Orthorhombic Ti3WCo2 from first principles

Ti3WCo2 was modelled from Ti3WIr2 (Cmmm; itself a constructed crystal) by replacing Ir by Co.

How was it computed?
Our DFT code relaxed the cell in r2SCAN, with our DFT code's soft PAW datasets, plane waves to 500 eV, Gaussian smearing of 0.1 eV. A copy was also relaxed with the hybrid HSE06 (our DFT code) and PBEsol (our DFT code).

Computing times, on virtual CPUs of a shared AMD EPYC server
Method | k-points | One run
r2SCAN (our DFT code) | 9×9×13 | 72 s on 1 CPU
PBEsol (our DFT code) | 9×9×13 | 43 s on 1 CPU
TASK (VASP) | 9×9×13 | not given
r2SCAN+rVV10 (our DFT code) | 9×9×13 | 46 s on 1 CPU
HSE06 (our DFT code) | 7×7×11 | 59 s on 6 CPUs
RPA@r2SCAN (VASP) | n/a | not given
One run is the wall time to compute the 6-atom cell from scratch, at fixed geometry with those k-points, plus any analysis of its bands, orbitals and charges, which differs between methods. The RPA's time for a cell covers about twenty starts of its program, on the primitive cell and several k-meshes, which count as one run.

The properties listed below are for a state with no moment on Co. HSE06 tends to make a metal's bands too wide and its moments too large, so a GGA is often nearer to measurement. The density of states is a broadened average over interpolated bands, and can be 20% or more from the value at the Fermi level itself.

Where are the atoms?
The crystal is orthorhombic (Cmmm). Its primitive cell in JSON:
{"lattice_angstrom": [[2.1252, -6.3744, 0.0], [2.1252, 6.3744, 0.0], [0.0, 0.0, 3.0762]], "species": ["Ti", "Ti", "Ti", "W", "Co", "Co"], "fractional": [[0.0, 0.0, 0.0], [0.6708, 0.3292, 0.0], [0.3292, 0.6708, 0.0], [0.5, 0.5, 0.5], [0.829, 0.171, 0.5], [0.171, 0.829, 0.5]]}

What is known of its stability?
At 0 K, r2SCAN finds no imaginary vibration at the zone centre. The RPA's numerical error is about 5 meV per atom in a crystal with a clear gap and 15 in one without, or at times three times that, so it doesn't resolve smaller differences. Its formation energies count from magnetic elements whose own energies can be 0.1 to 0.2 eV per atom off. In RPA@r2SCAN (VASP), at the r2SCAN geometry, this crystal's formation energy from the elements is −0.180 eV/atom.

What does the calculation predict?
Formation energy (eV/atom): r2SCAN gives −0.182, HSE06 gives −0.072, PBEsol gives −0.271
Volume per atom (Å³): r2SCAN gives 13.89, HSE06 gives 13.83, PBEsol gives 13.61
Bulk modulus (GPa): PBEsol gives 197
Density of states at E_F (states/eV per atom): r2SCAN gives 0.61, HSE06 gives 0.37, PBEsol gives 0.67
Shear modulus (GPa): PBEsol gives 78
Debye temperature from elasticity (K): PBEsol gives 411

It has no band gap in r2SCAN, and the states at the Fermi level are mainly Co d and Ti d. It has none in HSE06 either.